Relaxed point defects in AgO15Sc6Ga3Au2 (P-6m2)

Each is one defect in a periodic cell, named by the atoms that it adds and removes. Nearby atoms may have rearranged, and its site needn't be the most stable one. Unless it was free, the lattice is the bulk crystal's, which may come from another functional.

Ga in place of one O atom (Ag9Au18Ga28O134Sc54, charge +3), relaxed in r2SCAN:
243
Lattice="9.7847 0 0 4.8924 8.4738 0 0 0 36.0275" pbc="T T T"
O 3.294 1.906 1.96
O 9.742 1.909 1.963
O 11.415 4.739 1.996
O 6.522 7.436 2.006
O 9.862 7.533 2.046
O 12.962 7.527 2.044
O 6.524 1.817 2.1
O 4.916 4.732 2.093
O 8.121 4.725 2.103
Sc 11.411 2.846 2.813
Sc 8.186 8.448 2.812
Sc 14.637 8.447 2.806
Sc 4.9 2.816 2.965
Sc 8.139 2.813 2.989
Sc 9.784 5.66 2.979
Sc 13.041 5.659 2.982
Sc 6.518 5.652 3.17
Sc 11.413 8.465 3.21
O 1.627 0.92 3.806
O 3.227 3.739 4.037
O 9.826 3.747 4.034
O 4.767 0.945 4.095
O 8.278 0.931 4.092
O 6.506 3.7 4.091
O 11.412 6.503 4.101
O 4.838 6.69 4.1
O 8.207 6.688 4.1
Ga 1.628 0.838 5.584
O 6.524 0.002 5.863
Ga 3.304 3.769 5.908
Ga 9.74 3.772 5.908
O 6.524 5.653 5.896
Ga 4.869 0.928 6.024
Ga 8.177 0.931 6.028
O 1.628 2.687 6.025
Ga 6.523 3.766 6.03
Ga 4.903 6.606 6.043
Ga 8.144 6.607 6.044
Ga 11.416 6.582 6.026
O 8.147 2.817 6.106
O 4.896 2.816 6.171
O 3.279 5.634 6.156
O 9.77 5.635 6.164
O 0.111 0.052 6.282
O 3.148 0.053 6.274
Ga 1.621 2.452 7.95
O 3.142 3.667 7.936
O 9.877 3.659 7.932
O 4.94 0.869 8
O 8.103 0.887 8
O 6.535 3.825 8.009
O 4.93 6.548 8.021
O 8.116 6.55 8.022
O 11.418 6.625 7.996
Sc 4.908 2.804 8.913
Sc 3.243 5.585 8.907
Sc 9.8 5.582 8.894
Sc 8.132 2.805 8.961
Sc 8.257 8.402 9.041
Sc 14.578 8.409 9.028
Sc 11.416 8.447 9.141
Sc 6.52 5.635 9.163
O 6.522 7.655 9.944
O 6.512 1.908 9.99
O 4.827 4.645 9.971
O 8.221 4.66 9.98
O 9.773 7.443 10.004
O 13.067 7.454 10.004
O 3.433 1.78 10.137
O 9.62 1.775 10.142
O 11.416 4.711 10.071
Sc 1.635 2.705 10.557
Au 4.878 4.727 12.039
Au 8.145 4.678 12.048
Au 6.573 7.571 12.032
Au 6.538 1.889 12.065
Au 11.468 4.898 12.139
Au 9.781 7.511 12.07
Au 13.032 7.489 12.074
Au 3.506 1.716 12.2
Au 9.505 1.78 12.203
O 6.589 1.858 14.087
O 8.095 4.658 14.072
O 11.489 4.689 14.127
O 4.883 4.78 14.065
O 6.594 7.514 14.061
O 12.986 7.493 14.09
O 9.777 7.605 14.087
O 3.207 1.834 14.162
O 9.762 1.96 14.166
Sc 4.901 2.838 14.95
Sc 9.772 5.649 14.932
Sc 4.896 8.462 14.949
Sc 6.52 0 15.233
Sc 6.523 5.65 15.174
Sc 8.143 2.829 15.3
Sc 11.415 2.828 15.292
Sc 3.265 5.655 15.277
Sc 8.155 8.466 15.295
O 1.533 0.883 16.091
O 8.236 0.872 16.086
O 4.912 1.05 16.086
O 3.362 3.718 16.087
O 6.42 3.741 16.079
O 9.786 3.889 16.087
O 8.233 6.519 16.073
O 11.315 6.549 16.079
O 4.916 6.694 16.072
O 6.524 0.001 17.844
O 1.634 2.829 17.807
O 8.151 2.828 17.794
O 3.266 5.658 17.802
O 8.16 8.473 17.797
O 6.525 5.654 17.861
Ga 1.638 0.943 18.065
Ga 4.897 0.941 18.062
Ga 8.15 0.943 18.061
Ga 3.262 3.776 18.065
Ga 6.526 3.777 18.061
Ga 9.784 3.767 18.064
Ga 4.899 6.589 18.059
Ga 8.15 6.591 18.058
Ga 11.42 6.596 18.058
O 0.002 0.002 18.266
O 4.896 2.829 18.265
O 9.786 5.654 18.267
O 4.884 0.831 19.971
O 1.737 1 19.969
O 8.06 1.009 19.97
O 9.781 3.65 19.968
O 3.162 3.83 19.969
O 6.629 3.815 19.973
O 4.882 6.48 19.972
O 11.52 6.642 19.97
O 8.063 6.66 19.971
Sc -0.001 0 20.785
Sc 4.893 2.826 20.788
Sc 9.785 5.652 20.785
Sc 3.263 0.001 21.134
Sc 6.524 0 21.108
Sc 1.631 2.826 21.12
Sc 8.153 2.825 21.135
Sc 6.523 5.651 21.105
Sc 13.045 5.652 21.133
O 9.789 1.802 21.956
O 3.335 1.931 21.958
O 6.449 1.92 21.957
O 4.897 4.628 21.954
O 11.341 4.748 21.957
O 8.226 4.756 21.955
O 9.791 7.453 21.955
O 6.449 7.572 21.954
O 13.119 7.581 21.957
Au 3.272 1.93 24.001
Au 6.482 1.86 24.001
Au 9.826 1.867 23.997
Au 4.936 4.689 23.997
Au 11.373 4.685 24
Au 8.161 4.753 23.999
Au 6.484 7.513 23.996
Au 9.829 7.518 23.997
Au 13.056 7.577 23.999
O 6.514 1.809 26.032
O 3.202 1.925 26.032
O 9.853 1.915 26.029
O 11.406 4.634 26.031
O 4.959 4.739 26.029
O 8.095 4.749 26.031
O 6.515 7.459 26.028
O 9.853 7.563 26.029
O 12.986 7.573 26.03
Sc 4.892 2.823 26.928
Sc 8.152 2.823 26.891
Sc 9.783 5.648 26.929
Sc 13.044 5.648 26.89
Sc 8.153 8.471 26.886
Sc 14.674 8.471 26.919
Sc 11.413 2.824 27.214
Sc 6.522 5.648 27.215
Sc 11.414 8.471 27.218
O 1.64 0.84 28.021
O 4.797 0.98 28.021
O 8.24 0.999 28.021
O 6.535 3.667 28.02
O 3.342 3.826 28.019
O 9.693 3.804 28.019
O 11.428 6.491 28.019
O 4.801 6.634 28.021
O 8.233 6.653 28.019
O 6.524 0 29.727
O 1.632 2.828 29.737
O 6.524 5.649 29.732
Ga 1.631 0.936 29.949
Ga 4.89 0.945 29.956
Ga 8.157 0.946 29.955
Ga 3.268 3.771 29.954
Ga 6.524 3.762 29.959
Ga 9.779 3.77 29.955
Ga 4.888 6.592 29.955
Ga 8.159 6.592 29.956
Ga 11.415 6.587 29.958
O 4.895 2.826 30.094
O 8.153 2.826 30.148
O 9.786 5.651 30.087
O 13.046 5.651 30.149
O 14.675 8.473 30.118
O 8.157 8.472 30.16
O 4.983 0.909 31.917
O 8.069 0.891 31.917
O 1.62 1.03 31.906
O 3.196 3.715 31.915
O 9.856 3.738 31.917
O 6.511 3.855 31.925
O 4.975 6.543 31.918
O 8.081 6.525 31.919
O 11.401 6.679 31.92
Sc 4.893 2.823 32.836
Sc 8.146 2.824 32.795
Sc 3.26 5.647 32.788
Sc 9.777 5.647 32.838
Sc 8.151 8.469 32.767
Sc 14.672 8.469 32.802
Sc 6.519 -0.001 33.045
Sc 11.411 2.822 33.018
Sc 6.519 5.643 33.053
O 3.302 1.846 33.89
O 6.528 1.933 33.948
O 9.732 1.855 33.889
O 4.839 4.684 33.945
O 11.422 4.757 33.907
O 9.728 7.511 33.924
O 13.091 7.501 33.921
O 6.528 7.591 33.908
O 8.195 4.675 33.951
Ag 3.33 1.865 35.916
Ag 9.704 1.876 35.917
Ag 11.422 4.777 35.94
Ag 6.53 7.511 35.946
Ag 6.531 1.887 36.007
Ag 4.878 4.71 36.003
Ag 8.154 4.697 36.011
Ag 9.792 7.518 35.971
Ag 13.026 7.507 35.968

Ga in place of one O atom (Ag9Au18Ga28O134Sc54, charge -1), loosely relaxed in r2SCAN:
243
Lattice="9.7847 0 0 4.8924 8.4738 0 0 0 36.0275" pbc="T T T"
Ag 3.265 1.912 0.028
Ag 8.516 3.996 0.044
Ag 11.45 4.698 0.017
Ag 13.02 7.547 0.016
Ag 6.581 1.872 0.053
Ag 4.883 4.701 0.051
Ag 9.88 7.583 0.062
Ag 6.014 8.252 0.098
Ga 9.653 1.98 1.368
O 4.893 4.71 2.127
O 9.809 7.536 2.139
O 12.958 7.503 2.143
O 6.537 1.811 2.201
O 3.167 1.9 2.186
O 11.417 4.579 2.184
O 6.535 7.384 2.26
O 8.037 4.692 2.35
Sc 4.873 2.789 2.995
Sc 9.739 5.595 3.027
Sc 13.009 5.614 3.039
Sc 4.887 8.319 3.119
Sc 8.114 8.429 3.056
Sc 6.516 5.627 3.3
Sc 11.392 8.439 3.294
Sc 8.035 2.866 3.424
Sc 1.716 2.847 3.496
O 1.571 0.842 4.182
O 8.241 0.884 4.177
O 4.791 0.976 4.18
O 6.332 3.664 4.239
O 3.365 3.796 4.221
O 9.769 3.804 4.207
O 11.383 6.465 4.178
O 4.746 6.574 4.212
O 8.265 6.63 4.22
O 1.635 2.804 5.907
O 6.51 5.638 5.921
O 11.393 8.455 5.904
O 8.12 2.815 5.978
Ga 1.605 0.918 6.123
Ga 4.869 0.919 6.099
Ga 8.125 0.918 6.125
Ga 3.257 3.756 6.149
Ga 4.869 6.556 6.124
Ga 8.14 6.577 6.118
Ga 11.393 6.571 6.095
Ga 9.772 3.736 6.153
Ga 6.484 3.762 6.165
O 13.018 5.629 6.316
O 14.654 8.445 6.332
O 8.126 8.466 6.29
O 4.866 2.798 6.397
O 9.774 5.617 6.363
O 4.96 0.843 8.066
O 1.615 1.036 8.074
O 8.041 0.959 8.062
O 9.787 3.632 8.075
O 3.128 3.702 8.089
O 6.582 3.817 8.085
O 4.963 6.502 8.076
O 8.033 6.529 8.07
O 11.409 6.686 8.065
Sc 4.873 2.792 8.888
Sc 9.761 5.627 8.881
Sc 14.654 8.457 8.893
Sc 13.021 5.632 8.955
Sc 8.133 8.452 8.95
Sc 8.131 2.8 9.138
Sc 11.383 8.445 9.238
Sc 11.398 2.796 9.268
Sc 6.504 5.636 9.259
O 3.317 1.832 10.033
O 4.818 4.632 10.022
O 11.371 4.763 10.025
O 9.703 7.459 10.03
O 13.098 7.499 10.021
O 6.492 7.589 10.031
O 9.727 1.791 10.073
O 6.459 1.917 10.065
O 8.215 4.697 10.066
Au 3.323 1.845 12.066
Au 9.715 1.816 12.099
Au 6.499 1.931 12.093
Au 4.813 4.65 12.057
Au 8.219 4.685 12.094
Au 11.403 4.767 12.06
Au 9.704 7.474 12.064
Au 13.106 7.503 12.057
Au 6.515 7.588 12.063
O 3.333 1.842 14.103
O 9.706 1.84 14.125
O 6.529 1.964 14.122
O 4.819 4.66 14.095
O 8.227 4.659 14.123
O 11.414 4.784 14.097
O 9.712 7.484 14.102
O 13.118 7.491 14.094
O 6.523 7.609 14.1
Sc 1.63 2.821 14.858
Sc 6.52 5.644 14.856
Sc 11.413 8.467 14.857
Sc 4.889 2.82 15.203
Sc 8.152 2.82 15.226
Sc 3.26 5.644 15.182
Sc 9.784 5.646 15.207
Sc 4.891 8.466 15.2
Sc 8.153 8.468 15.194
O 4.991 0.878 16.068
O 8.052 0.871 16.074
O 1.633 1.053 16.069
O 3.16 3.709 16.068
O 9.894 3.706 16.074
O 6.515 3.885 16.073
O 4.989 6.526 16.066
O 8.051 6.532 16.07
O 11.421 6.702 16.066
O 4.893 2.822 17.837
O 8.155 2.824 17.824
O 3.263 5.649 17.847
O 9.787 5.651 17.83
O 4.895 8.471 17.842
O 8.158 8.473 17.84
Ga 1.634 0.94 18.006
Ga 4.893 0.939 18.009
Ga 8.153 0.937 18.007
Ga 3.264 3.766 18.007
Ga 6.522 3.767 18.009
Ga 9.788 3.767 18.008
Ga 4.894 6.588 18.005
Ga 8.156 6.591 18.01
Ga 11.417 6.59 18.008
O 1.635 2.824 18.279
O 6.526 5.65 18.278
O 11.414 8.471 18.275
O 1.638 0.824 19.936
O 4.796 0.995 19.944
O 8.247 0.997 19.935
O 6.522 3.651 19.938
O 3.367 3.822 19.941
O 9.686 3.826 19.934
O 11.413 6.476 19.943
O 4.795 6.641 19.939
O 8.257 6.646 19.943
Sc 1.634 2.822 20.718
Sc 6.523 5.647 20.732
Sc 11.412 8.469 20.735
Sc 4.891 2.823 21.07
Sc 8.151 2.823 21.056
Sc 3.263 5.645 21.067
Sc 9.786 5.649 21.071
Sc 4.893 8.467 21.05
Sc 8.157 8.47 21.069
O 6.525 1.802 21.913
O 3.191 1.923 21.913
O 9.862 1.924 21.881
O 11.417 4.622 21.912
O 4.967 4.748 21.926
O 8.082 4.745 21.909
O 6.522 7.449 21.908
O 9.857 7.572 21.932
O 12.978 7.571 21.91
Au 9.827 1.909 23.908
Au 8.148 4.738 23.948
Au 6.544 7.516 23.947
Au 3.254 1.899 23.955
Au 6.524 1.858 23.953
Au 4.933 4.731 23.973
Au 11.422 4.697 23.953
Au 9.82 7.557 23.984
Au 13.019 7.551 23.951
O 9.788 1.892 25.924
O 3.302 1.877 25.984
O 6.53 1.902 25.982
O 4.89 4.712 26.008
O 8.203 4.731 25.974
O 11.421 4.757 25.982
O 9.786 7.54 26.018
O 13.058 7.542 25.979
O 6.561 7.575 25.974
Sc 0.015 0.015 26.915
Sc 1.649 2.842 26.856
Sc 8.168 2.841 26.916
Sc 6.548 5.67 26.949
Sc 6.531 0.013 27.026
Sc 13.056 5.672 27.046
Sc 3.286 0.012 27.091
Sc 4.911 2.835 27.057
Sc 9.799 5.675 27.092
O 1.59 1.011 27.968
O 4.928 0.971 27.952
O 8.215 0.984 27.972
O 3.208 3.748 27.969
O 9.817 3.709 27.968
O 6.595 3.789 27.972
O 8.121 6.581 27.955
O 11.452 6.619 27.953
O 4.937 6.651 27.971
O 3.311 0.006 29.713
O 9.802 5.703 29.715
O 6.514 0.007 29.783
O 4.914 2.834 29.781
O 13.054 5.681 29.793
Ga 1.671 0.941 29.891
Ga 8.148 0.947 29.914
Ga 3.3 3.801 29.924
Ga 9.795 3.814 29.89
O 6.552 5.677 29.912
Ga 4.911 6.597 29.946
Ga 4.911 0.958 29.994
Ga 6.531 3.797 29.95
Ga 8.174 6.615 29.99
Ga 11.426 6.617 29.989
O 0.017 0.019 30.063
O 1.652 2.847 30.118
O 8.17 2.844 30.062
O 1.823 0.853 31.8
O 8.016 0.876 31.831
O 3.398 3.849 31.848
O 9.791 3.99 31.799
O 4.9 0.957 31.91
O 6.443 3.804 31.881
O 4.88 6.519 31.877
O 8.215 6.643 31.908
O 11.417 6.611 31.904
Sc 1.675 2.862 32.529
Sc 8.139 2.877 32.719
Sc 4.921 8.451 32.721
Sc 3.254 0.011 33.045
Sc 6.539 0.023 32.988
Sc 4.91 2.844 33.013
Sc 3.277 5.668 32.997
Sc 6.546 5.681 33.007
Sc 9.783 5.659 33.034
O 9.816 1.911 33.309
O 6.562 1.917 33.947
O 3.235 1.954 33.898
O 8.142 4.701 33.886
O 11.455 4.667 33.881
O 6.492 7.555 33.899
O 13.083 7.559 33.929
O 4.907 4.73 34.009
O 9.812 7.559 34.023
Ag 10.423 2.256 35.245

Ga in place of one O atom (Ag9Au18Ga28O134Sc54, charge +2, atomic moments summing to 0.7 μB), loosely relaxed in r2SCAN:
243
Lattice="9.7847 0 0 4.8924 8.4738 0 0 0 36.0275" pbc="T T T"
Ag 8.158 4.693 0.023
Ag 6.489 7.54 0.013
Ag 9.844 7.548 0.046
Ag 10.072 2.056 0.124
Ga 8.105 0.937 1.046
O 3.326 1.904 2.031
O 4.894 4.697 1.996
O 11.435 4.758 2.031
O 6.65 1.83 2.136
O 8.188 4.667 2.122
O 6.475 7.58 2.106
O 13.066 7.686 2.109
O 9.834 7.541 2.159
Sc 6.544 5.661 2.932
Sc 3.27 0.007 3.048
Sc 1.758 2.903 3.023
Sc 3.279 5.657 2.987
Sc 4.899 2.845 3.078
Sc 9.79 5.655 3.136
Sc 8.093 2.948 3.384
Sc 4.966 8.364 3.401
Sc 11.372 8.453 3.374
O 1.648 1.056 4.022
O 9.89 3.696 4.024
O 3.272 3.803 4.045
O 4.848 0.995 4.088
O 8.225 0.985 4.071
O 6.457 3.864 4.101
O 4.912 6.473 4.1
O 11.496 6.532 4.093
O 8.094 6.592 4.071
O 6.537 0.015 5.849
O 8.156 2.863 5.831
O 4.928 8.46 5.81
O 9.791 5.645 5.858
O 3.263 0.015 5.97
O 4.895 2.838 5.96
Ga 8.164 6.601 6.048
Ga 1.651 0.957 6.07
Ga 4.885 0.964 6.097
Ga 8.186 0.96 6.087
O 1.652 2.84 6.108
Ga 3.282 3.775 6.07
Ga 6.51 3.779 6.106
Ga 9.805 3.78 6.073
O 3.27 5.643 6.092
Ga 4.897 6.573 6.091
Ga 11.423 6.58 6.083
O 6.535 5.656 6.206
O 1.606 0.898 7.99
O 4.922 0.953 7.999
O 8.19 0.957 7.971
O 6.548 3.692 8.01
O 3.321 3.759 8.013
O 9.741 3.798 7.986
O 8.244 6.618 7.982
O 11.384 6.619 7.986
O 4.873 6.679 8.002
Sc 6.544 5.662 8.897
Sc 1.644 2.829 8.952
Sc 3.276 5.656 9.027
Sc 3.275 0 9.069
Sc 6.53 0.006 9.066
Sc 4.902 2.835 9.144
Sc 8.166 2.84 9.129
Sc 9.789 5.663 9.134
Sc 0.022 0.001 9.165
O 3.238 1.883 9.991
O 6.547 1.867 10.028
O 9.827 1.918 10.003
O 8.122 4.741 9.994
O 11.441 4.695 9.97
O 4.938 4.759 9.965
O 6.56 7.494 9.988
O 13.033 7.531 10.005
O 9.804 7.56 10.024
Au 11.455 4.683 12.032
Au 4.923 4.762 12.027
Au 3.21 1.863 12.053
Au 6.569 1.858 12.083
Au 9.807 1.935 12.062
Au 8.103 4.698 12.055
Au 6.571 7.501 12.05
Au 13 7.515 12.06
Au 9.802 7.582 12.079
O 3.194 1.85 14.078
O 6.589 1.838 14.1
O 9.792 1.957 14.084
O 8.088 4.669 14.079
O 11.47 4.662 14.059
O 4.908 4.773 14.056
O 6.585 7.492 14.076
O 12.975 7.509 14.08
O 9.799 7.608 14.098
Sc 4.892 2.822 14.892
Sc 9.783 5.644 14.894
Sc 4.893 8.473 14.896
Sc 3.262 5.644 15.135
Sc 1.631 2.823 15.22
Sc 8.154 2.823 15.203
Sc 6.522 5.646 15.215
Sc 8.153 8.471 15.193
Sc 11.416 8.471 15.246
O 1.544 0.881 16.064
O 8.258 0.893 16.069
O 4.879 1.053 16.069
O 3.359 3.736 16.057
O 6.432 3.711 16.065
O 9.783 3.873 16.063
O 8.249 6.542 16.063
O 11.345 6.514 16.062
O 4.875 6.683 16.056
O 1.635 2.824 17.822
O 8.156 2.826 17.85
O 6.524 5.652 17.826
O 11.416 8.471 17.809
O 3.265 5.649 17.917
O 8.155 8.472 17.858
Ga 1.634 0.942 18.028
Ga 4.893 0.938 18.028
Ga 8.154 0.942 18.029
Ga 3.263 3.768 18.017
Ga 6.527 3.77 18.026
Ga 9.788 3.764 18.026
Ga 4.893 6.589 18.018
Ga 8.153 6.591 18.027
Ga 11.418 6.588 18.021
O 4.895 2.826 18.259
O 9.786 5.648 18.253
O 4.895 8.473 18.252
O 4.901 0.828 19.959
O 1.718 0.998 19.963
O 8.057 0.985 19.959
O 9.79 3.658 19.961
O 3.161 3.796 19.958
O 6.617 3.824 19.959
O 4.913 6.492 19.962
O 8.06 6.634 19.963
O 11.489 6.658 19.962
Sc 4.89 2.82 20.756
Sc 9.782 5.646 20.772
Sc 4.892 8.469 20.77
Sc 3.259 5.646 21.035
Sc 1.63 2.82 21.099
Sc 8.152 2.822 21.072
Sc 6.522 5.647 21.098
Sc 8.152 8.469 21.074
Sc 11.411 8.467 21.103
O 6.458 1.923 21.948
O 4.88 4.629 21.932
O 11.357 4.749 21.946
O 13.116 7.558 21.945
O 9.777 1.805 21.958
O 3.333 1.913 21.951
O 8.223 4.739 21.961
O 9.775 7.457 21.966
O 6.464 7.57 21.962
Au 9.752 1.834 24
Au 3.316 1.883 23.989
Au 6.504 1.922 23.985
Au 4.867 4.661 23.965
Au 8.212 4.711 24.004
Au 11.384 4.746 23.984
Au 9.749 7.484 24.01
Au 13.107 7.546 23.982
Au 6.496 7.573 24.004
O 3.296 1.844 26.03
O 9.725 1.846 26.043
O 6.536 1.929 26.024
O 4.854 4.68 26.002
O 8.201 4.672 26.049
O 11.395 4.752 26.026
O 13.096 7.521 26.022
O 6.514 7.585 26.049
O 9.731 7.497 26.056
Sc 11.4 2.813 26.86
Sc 6.522 5.645 26.865
Sc 11.414 8.47 26.862
Sc 4.891 2.819 27.02
Sc 13.042 5.646 26.999
Sc 8.149 2.817 27.112
Sc 9.778 5.641 27.125
Sc 8.146 8.467 27.114
Sc 14.67 8.469 27.121
O 4.964 0.93 28.029
O 8.073 0.894 28.034
O 1.63 1.026 28.032
O 3.217 3.746 28.024
O 9.858 3.716 28.032
O 6.49 3.826 28.026
O 4.922 6.523 28.027
O 8.072 6.544 28.031
O 11.451 6.652 28.029
O 8.152 2.824 29.871
Ga 3.252 3.76 29.939
O 9.779 5.649 29.855
O 4.892 8.471 29.867
O 8.153 8.468 29.863
Ga 1.63 0.938 29.978
Ga 4.893 0.936 29.961
Ga 8.154 0.941 29.975
O 4.893 2.822 30.014
Ga 6.524 3.771 29.962
Ga 9.781 3.765 29.979
O 13.045 5.648 30.041
Ga 4.898 6.587 29.959
Ga 8.151 6.588 29.981
Ga 11.412 6.593 29.959
O 6.526 0.001 30.202
O 11.407 2.819 30.194
O 6.526 5.649 30.179
O 1.635 0.851 31.944
O 4.8 0.924 31.933
O 8.224 0.981 31.944
O 6.561 3.719 31.939
O 3.285 3.771 31.927
O 9.708 3.813 31.945
O 11.348 6.52 31.931
O 4.877 6.648 31.936
O 8.213 6.621 31.958
Sc 11.392 2.809 32.777
Sc 6.52 5.646 32.797
Sc 13.038 5.645 32.844
Sc 11.406 8.467 32.767
Sc 4.887 2.817 32.865
Sc 9.781 0.008 33.018
Sc 8.16 2.813 33.021
Sc 9.773 5.648 33.022
Sc 8.149 8.46 33.018
O 6.483 1.843 33.881
O 4.905 4.716 33.908
O 11.425 4.67 33.945
O 12.993 7.511 33.876
O 3.231 1.903 33.951
O 9.847 1.916 33.965
O 8.113 4.719 34
O 6.514 7.489 33.995
O 9.817 7.55 34.008
Ag 6.047 1.96 35.92
Ag 4.922 4.721 35.944
Ag 12.904 7.106 35.914
Ag 3.193 1.908 35.987
Ag 11.392 4.654 35.983
